Relaxed surfaces of CaZn11 (I41/amd)

Miller indices refer to the conventional cell with roughly a = 10.5 Å, c = 6.7 Å. A slab's termination, or an adsorbate's site, needn't be the most stable one. Unless it was free, the lattice is the bulk crystal's, which may come from another functional.

A (110) slab with H added as an adsorbate (Ca8HZn88), relaxed in r2SCAN with the first 50 atoms held:
97
Lattice="6.729 0 0 0 14.8635 0 0 0 29.8835" pbc="T T F"
Ca 0.841 13.006 6.473
Zn 4.206 13.006 6.474
Zn 5.473 0.467 6.815
Zn 2.938 10.68 6.815
Zn 6.03 2.941 7.158
Zn 2.382 8.207 7.158
Zn 1.182 1.212 7.365
Zn 3.63 2.311 7.403
Zn 4.782 8.836 7.403
Zn 0.5 9.935 7.365
Zn 1.594 3.653 7.951
Zn 0.089 7.495 7.951
Zn 5.124 11.184 8.076
Zn 3.287 14.827 8.076
Zn 6.305 5.033 8.557
Zn 2.106 6.114 8.557
Zn 2.91 12.362 8.816
Zn 5.501 13.649 8.816
Zn 3.845 4.265 9.075
Zn 4.567 6.883 9.075
Zn 0.503 11.691 9.373
Zn 1.18 14.32 9.373
Zn 2.469 1.838 9.969
Zn 5.942 9.309 9.969
Ca 5.83 1.822 10.073
Ca 2.581 9.326 10.073
Zn 1.207 4.275 10.521
Zn 0.475 6.872 10.521
Zn 4.609 11.708 10.629
Zn 3.803 14.303 10.629
Zn 5.493 4.956 11.097
Zn 2.918 6.192 11.097
Zn 2.175 12.378 11.322
Zn 6.237 13.633 11.322
Zn 3.379 3.693 11.717
Zn 5.033 7.454 11.717
Zn 0.014 11.156 11.877
Zn 1.668 14.855 11.877
Zn 1.212 2.488 12.394
Zn 0.47 8.66 12.394
Zn 3.824 1.227 12.453
Zn 4.587 9.921 12.453
Zn 5.516 3.155 13.007
Zn 2.895 7.993 13.007
Zn 6.258 0.57 13.135
Zn 2.153 10.577 13.135
Ca 0.841 5.574 13.601
Zn 4.206 5.574 13.626
Zn 0.841 13.006 13.758
Ca 4.206 13.006 13.782
Zn 5.515 8.02 14.241
Zn 2.891 3.139 14.252
Zn 2.151 0.553 14.381
Zn 6.267 10.596 14.383
Zn 0.454 2.479 14.927
Zn 1.226 8.662 14.937
Zn 4.579 1.223 14.998
Zn 3.84 9.933 14.989
Zn 5.039 3.728 15.48
Zn 3.38 7.431 15.503
Zn 0.02 0.02 15.685
Zn 1.674 11.129 15.681
Zn 5.54 6.204 16.025
Zn 2.88 4.942 16.07
Zn 6.286 12.387 16.297
Zn 2.142 13.629 16.311
Zn 0.444 4.286 16.711
Zn 1.242 6.862 16.751
Zn 3.846 11.711 16.874
Zn 4.588 14.31 16.891
Ca 2.465 1.901 17.329
Ca 5.951 9.247 17.324
Zn 5.844 1.883 17.427
Zn 2.594 9.264 17.428
Zn 4.561 4.268 17.992
Zn 3.869 6.877 17.994
Zn 1.204 11.698 18.327
Zn 0.499 14.309 18.346
Zn 2.127 4.923 18.544
Zn 6.268 6.196 18.552
Zn 5.484 12.455 18.84
Zn 2.949 13.532 18.85
Zn 6.679 3.721 19.242
Zn 1.765 7.373 19.31
Zn 3.458 11.074 19.44
Zn 4.977 0.029 19.477
Zn 0.267 1.391 20.04
Zn 4.571 2.479 19.975
Zn 3.873 8.63 20
Zn 1.415 9.726 19.976
Zn 5.751 10.368 20.248
Zn 2.671 0.728 20.272
Zn 2.123 3.202 20.521
Zn 6.297 7.889 20.583
Zn 0.781 5.577 20.865
Ca 4.136 5.559 20.885
H 2.018 4.577 21.723

A (110) slab with H added as an adsorbate (Ca8HZn88), relaxed in r2SCAN with the first 50 atoms held:
97
Lattice="6.729 0 0 0 14.8635 0 0 0 29.8835" pbc="T T F"
Ca 0.841 13.006 6.473
Zn 4.206 13.006 6.474
Zn 5.473 0.467 6.815
Zn 2.938 10.68 6.815
Zn 6.03 2.941 7.158
Zn 2.382 8.207 7.158
Zn 1.182 1.212 7.365
Zn 3.63 2.311 7.403
Zn 4.782 8.836 7.403
Zn 0.5 9.935 7.365
Zn 1.594 3.653 7.951
Zn 0.089 7.495 7.951
Zn 5.124 11.184 8.076
Zn 3.287 14.827 8.076
Zn 6.305 5.033 8.557
Zn 2.106 6.114 8.557
Zn 2.91 12.362 8.816
Zn 5.501 13.649 8.816
Zn 3.845 4.265 9.075
Zn 4.567 6.883 9.075
Zn 0.503 11.691 9.373
Zn 1.18 14.32 9.373
Zn 2.469 1.838 9.969
Zn 5.942 9.309 9.969
Ca 5.83 1.822 10.073
Ca 2.581 9.326 10.073
Zn 1.207 4.275 10.521
Zn 0.475 6.872 10.521
Zn 4.609 11.708 10.629
Zn 3.803 14.303 10.629
Zn 5.493 4.956 11.097
Zn 2.918 6.192 11.097
Zn 2.175 12.378 11.322
Zn 6.237 13.633 11.322
Zn 3.379 3.693 11.717
Zn 5.033 7.454 11.717
Zn 0.014 11.156 11.877
Zn 1.668 14.855 11.877
Zn 1.212 2.488 12.394
Zn 0.47 8.66 12.394
Zn 3.824 1.227 12.453
Zn 4.587 9.921 12.453
Zn 5.516 3.155 13.007
Zn 2.895 7.993 13.007
Zn 6.258 0.57 13.135
Zn 2.153 10.577 13.135
Ca 0.841 5.574 13.601
Zn 4.206 5.574 13.626
Zn 0.841 13.006 13.758
Ca 4.206 13.006 13.782
Zn 2.892 3.142 14.247
Zn 5.516 8.002 14.246
Zn 2.15 0.553 14.378
Zn 6.257 10.588 14.38
Zn 0.463 2.484 14.931
Zn 1.222 8.658 14.924
Zn 4.576 1.217 14.988
Zn 3.833 9.928 14.99
Zn 5.041 3.722 15.495
Zn 3.384 7.44 15.527
Zn 0.017 0.024 15.674
Zn 1.661 11.137 15.664
Zn 2.883 4.95 16.057
Zn 5.554 6.198 16.056
Zn 6.27 12.384 16.282
Zn 2.126 13.618 16.3
Zn 0.444 4.278 16.757
Zn 1.247 6.876 16.755
Zn 3.816 11.692 16.893
Zn 4.57 14.299 16.863
Ca 2.473 1.897 17.31
Ca 5.939 9.242 17.305
Zn 5.83 1.88 17.418
Zn 2.522 9.279 17.41
Zn 4.567 4.257 17.985
Zn 3.918 6.903 18.009
Zn 0.493 14.339 18.31
Zn 1.182 11.695 18.37
Zn 2.174 4.923 18.546
Zn 6.298 6.222 18.577
Zn 5.457 12.542 18.793
Zn 2.922 13.562 18.846
Zn 6.659 3.757 19.316
Zn 1.809 7.395 19.295
Zn 4.955 0.093 19.418
Zn 3.488 11.142 19.508
Zn 3.928 8.697 19.943
Zn 0.272 1.41 19.999
Zn 4.541 2.517 19.999
Zn 1.49 9.747 20.032
Zn 5.871 10.487 20.104
Zn 2.667 0.777 20.251
Zn 6.389 7.945 20.523
Zn 2.121 3.24 20.577
Zn 0.941 5.548 20.843
Ca 4.245 5.579 20.888
H 4.863 7.784 21.331

A (110) slab with H added as an adsorbate (Ca8HZn88), relaxed in r2SCAN with the first 50 atoms held:
97
Lattice="6.729 0 0 0 14.8635 0 0 0 29.8835" pbc="T T F"
Ca 0.841 13.006 6.473
Zn 4.206 13.006 6.474
Zn 5.473 0.467 6.815
Zn 2.938 10.68 6.815
Zn 6.03 2.941 7.158
Zn 2.382 8.207 7.158
Zn 1.182 1.212 7.365
Zn 3.63 2.311 7.403
Zn 4.782 8.836 7.403
Zn 0.5 9.935 7.365
Zn 1.594 3.653 7.951
Zn 0.089 7.495 7.951
Zn 5.124 11.184 8.076
Zn 3.287 14.827 8.076
Zn 6.305 5.033 8.557
Zn 2.106 6.114 8.557
Zn 2.91 12.362 8.816
Zn 5.501 13.649 8.816
Zn 3.845 4.265 9.075
Zn 4.567 6.883 9.075
Zn 0.503 11.691 9.373
Zn 1.18 14.32 9.373
Zn 2.469 1.838 9.969
Zn 5.942 9.309 9.969
Ca 5.83 1.822 10.073
Ca 2.581 9.326 10.073
Zn 1.207 4.275 10.521
Zn 0.475 6.872 10.521
Zn 4.609 11.708 10.629
Zn 3.803 14.303 10.629
Zn 5.493 4.956 11.097
Zn 2.918 6.192 11.097
Zn 2.175 12.378 11.322
Zn 6.237 13.633 11.322
Zn 3.379 3.693 11.717
Zn 5.033 7.454 11.717
Zn 0.014 11.156 11.877
Zn 1.668 14.855 11.877
Zn 1.212 2.488 12.394
Zn 0.47 8.66 12.394
Zn 3.824 1.227 12.453
Zn 4.587 9.921 12.453
Zn 5.516 3.155 13.007
Zn 2.895 7.993 13.007
Zn 6.258 0.57 13.135
Zn 2.153 10.577 13.135
Ca 0.841 5.574 13.601
Zn 4.206 5.574 13.626
Zn 0.841 13.006 13.758
Ca 4.206 13.006 13.782
Zn 2.898 3.15 14.252
Zn 5.513 7.997 14.252
Zn 2.149 0.563 14.368
Zn 6.262 10.585 14.368
Zn 0.462 2.505 14.933
Zn 1.22 8.643 14.933
Zn 4.58 1.232 14.984
Zn 3.831 9.916 14.984
Zn 5.038 3.731 15.509
Zn 3.373 7.416 15.509
Zn 0.019 0.034 15.67
Zn 1.663 11.113 15.67
Zn 2.872 4.947 16.078
Zn 5.54 6.2 16.078
Zn 6.279 12.391 16.264
Zn 2.132 13.621 16.264
Zn 0.447 4.286 16.776
Zn 1.235 6.862 16.776
Zn 3.835 11.708 16.847
Zn 4.577 14.303 16.847
Ca 2.475 1.879 17.283
Ca 5.936 9.269 17.283
Zn 5.834 1.89 17.414
Zn 2.578 9.258 17.414
Zn 4.546 4.261 18.015
Zn 3.865 6.887 18.015
Zn 1.189 11.71 18.294
Zn 0.493 14.302 18.294
Zn 2.137 4.96 18.628
Zn 6.275 6.188 18.628
Zn 5.466 12.473 18.789
Zn 2.945 13.538 18.789
Zn 6.66 3.728 19.302
Zn 1.751 7.42 19.302
Zn 4.977 0.036 19.42
Zn 3.435 11.111 19.42
Zn 0.285 1.377 19.958
Zn 4.584 2.464 20.014
Zn 3.827 8.684 20.014
Zn 1.397 9.77 19.958
Zn 2.682 0.706 20.206
Zn 5.729 10.441 20.206
Zn 2.164 3.156 20.418
Zn 6.247 7.991 20.418
Zn 0.841 5.574 20.871
Ca 4.206 5.574 20.913
H 0.841 5.574 22.429
